Relaxed surfaces of N3B5O3 (P-62m)

Miller indices refer to the conventional cell with roughly a = 4.3 Å, c = 6.5 Å. A slab's termination, or an adsorbate's site, needn't be the most stable one. Unless it was free, the lattice is the bulk crystal's, which may come from another functional.

A (0001) slab (10 B, 6 N and 6 O atoms), relaxed in r2SCAN with the first 11 atoms held:
22
Lattice="4.3414 0 0 -2.1707 3.7598 0 0 0 22.8755" pbc="T T F"
O 1.633 0 9.822
B 2.171 1.253 9.822
O -0.816 1.414 9.822
O 1.354 2.346 9.822
B 0 2.507 9.822
N 0 0 13.054
B 1.443 0 13.054
B -0.722 1.25 13.054
N 2.171 1.253 13.054
N 0 2.507 13.054
B 1.449 2.51 13.054
N 0 0 6.58
B 1.445 0 6.597
B -0.723 1.252 6.597
N 2.171 1.253 6.605
N 0 2.507 6.605
B 1.448 2.508 6.597
O 1.633 0 16.286
B 2.171 1.253 16.281
O -0.817 1.414 16.286
O 1.354 2.345 16.286
B 0 2.507 16.281

A (10-12) slab (25 B, 15 N and 15 O atoms), relaxed in r2SCAN:
55
Lattice="4.3414 0 0 0 9.9158 0 0 0 24.8269" pbc="T T F"
O 0.925 1.117 6.314
B 0.287 0.229 6.843
N 2.13 5.315 6.795
B 3.369 4.971 6.977
B 1.457 4.295 7.546
O 3.913 9.222 7.453
N 0.007 4.219 7.568
B 0.059 8.224 8.286
N 2.165 3.308 8.391
B 3.608 3.259 8.392
O 1.409 8.14 8.41
O 3.573 7.386 8.944
B 2.218 7.259 9.076
B 1.448 2.329 9.172
N 4.341 2.326 9.199
O 1.687 6.333 9.922
N 2.169 1.362 9.972
B 3.612 1.367 9.989
N 0 0.408 10.789
B 1.449 0.415 10.785
B 2.208 5.383 10.758
O 3.561 5.258 10.881
O 1.389 4.57 11.485
B 0.037 4.427 11.594
N 2.171 9.377 11.601
B 3.619 9.374 11.604
O 3.852 3.469 12.413
N 0.001 8.427 12.413
B 1.444 8.427 12.413
B 0.037 2.51 13.232
N 2.171 7.476 13.226
B 3.619 7.48 13.223
O 1.389 2.368 13.342
O 3.561 1.68 13.946
N 0 6.53 14.037
B 1.449 6.523 14.042
B 2.208 1.555 14.069
B 3.612 5.571 14.838
O 1.687 0.604 14.905
N 2.169 5.576 14.855
N 4.341 4.611 15.628
B 1.448 4.609 15.655
B 2.218 9.595 15.751
O 3.573 9.468 15.883
N 2.165 3.629 16.436
B 3.608 3.679 16.435
O 1.409 8.713 16.417
B 0.059 8.629 16.541
B 1.457 2.643 17.281
N 0.007 2.719 17.259
O 3.913 7.632 17.374
B 3.369 1.967 17.85
N 2.13 1.623 18.032
B 0.287 6.709 17.984
O 0.925 5.821 18.513

A (11-21) slab (30 B, 18 N and 18 O atoms), relaxed in r2SCAN with the first 27 atoms held:
66
Lattice="7.5196 0 0 3.7598 6.8184 0 0 0 25.2717" pbc="T T F"
N 5.013 4.745 10.451
N 7.52 4.745 10.451
N 10.026 4.745 10.451
O 2.346 1.25 10.706
O 5.174 1.25 10.706
O 7.52 1.162 10.97
B 1.253 0.99 11.479
B 6.266 0.99 11.479
B 2.51 4.284 11.824
B 5.01 4.284 11.824
B 7.52 4.286 11.819
N 3.76 4.054 12.508
N 6.266 4.054 12.508
N 8.773 4.054 12.508
O 1.414 0.559 12.763
O 6.106 0.559 12.763
O 3.76 0.471 13.027
B 2.507 0.299 13.537
B 5.013 0.299 13.537
B 3.76 3.595 13.877
B 6.27 3.593 13.882
B 8.77 3.593 13.882
N 2.507 3.363 14.566
N 5.013 3.363 14.566
N 7.52 3.363 14.566
O 6.106 6.687 14.821
O 8.934 6.687 14.821
O 7.52 2.294 6.777
O 2.233 3.113 6.914
O 5.286 3.113 6.914
B 6.282 2.261 7.38
B 8.757 2.261 7.38
B 2.469 4.185 7.728
B 5.051 4.185 7.728
B 7.52 4.868 7.716
N 3.76 4.56 8.263
N 6.25 4.836 8.294
N 8.789 4.836 8.294
O 1.436 1.518 8.504
O 6.083 1.518 8.504
O 3.76 1.374 8.81
B 2.506 1.383 9.362
B 5.013 1.383 9.362
B 3.76 4.77 9.718
B 6.265 4.822 9.765
B 8.774 4.822 9.765
O 3.76 6.243 14.997
B 5.014 6.196 15.548
B 10.025 6.196 15.548
B 2.507 2.826 15.925
B 5.013 2.826 15.925
B 7.52 2.818 15.918
N 6.265 2.477 16.526
N 8.774 2.477 16.526
N 3.76 2.539 16.575
O 5.269 5.694 16.782
O 9.77 5.694 16.782
B 3.76 1.449 17.535
O 7.52 5.524 17.539
B 6.344 6.238 17.487
B 8.695 6.238 17.487
B 1.235 1.491 17.624
B 6.285 1.491 17.624
N 2.51 0.797 17.871
N 5.01 0.797 17.871
N 7.52 1.204 18.199

A (10-13) slab (30 B, 18 N and 18 O atoms), relaxed in r2SCAN with the first 26 atoms held:
66
Lattice="4.3414 0 0 2.1707 13.0001 0 0 0 24.1646" pbc="T T F"
B 2.171 0.519 10.017
O 3.525 0.38 10.097
N 2.171 6.476 10.329
B 3.614 6.476 10.329
B 2.171 12.432 10.64
O 3.525 12.572 10.56
B 1.449 5.391 10.95
N 4.341 5.388 10.952
O 5.974 11.345 11.263
N 2.171 4.301 11.575
B 3.62 4.298 11.577
B 2.171 10.257 11.887
O 3.525 10.118 11.967
B 1.443 3.214 12.198
N 4.341 3.214 12.198
O 5.696 9.31 12.43
B 4.341 9.17 12.51
N 2.171 2.126 12.821
B 3.62 2.129 12.82
O 3.804 8.083 13.133
B 1.449 1.036 13.446
N 4.341 1.039 13.444
O 1.354 6.856 13.836
B 4.341 6.995 13.756
N 4.341 12.952 14.067
B 5.785 12.952 14.067
N 4.298 0.016 6.495
O 5.216 6.856 6.603
B 3.366 12.679 6.686
B 4.582 5.9 7.003
B 5.802 11.926 7.145
N 4.348 11.868 7.194
O 3.872 4.889 7.462
N 2.162 10.812 7.819
B 3.607 10.767 7.836
B 4.357 3.767 8.122
O 1.368 3.641 8.186
B 5.784 9.722 8.448
N 4.34 9.712 8.456
O 3.529 2.863 8.68
B 2.179 2.694 8.759
B 3.614 8.641 9.089
N 2.17 8.659 9.107
O 1.643 1.617 9.388
B 1.447 7.566 9.711
N 4.34 7.562 9.721
O 3.525 6.045 14.3
B 2.17 5.915 14.394
N 2.17 11.861 14.677
B 3.617 11.867 14.68
O 1.639 4.8 14.992
N 4.344 10.773 15.274
B 5.789 10.769 15.303
B 2.171 3.77 15.689
O 3.523 3.633 15.833
N 2.166 9.679 15.92
B 3.607 9.717 15.897
B 4.352 2.692 16.325
O 1.362 2.817 16.26
B 1.466 8.53 16.519
N 4.353 8.594 16.494
O 3.868 1.537 16.929
B 3.375 7.742 16.933
N 2.135 7.385 17.073
B 0.246 0.524 17.368
O 3.061 12.57 17.756
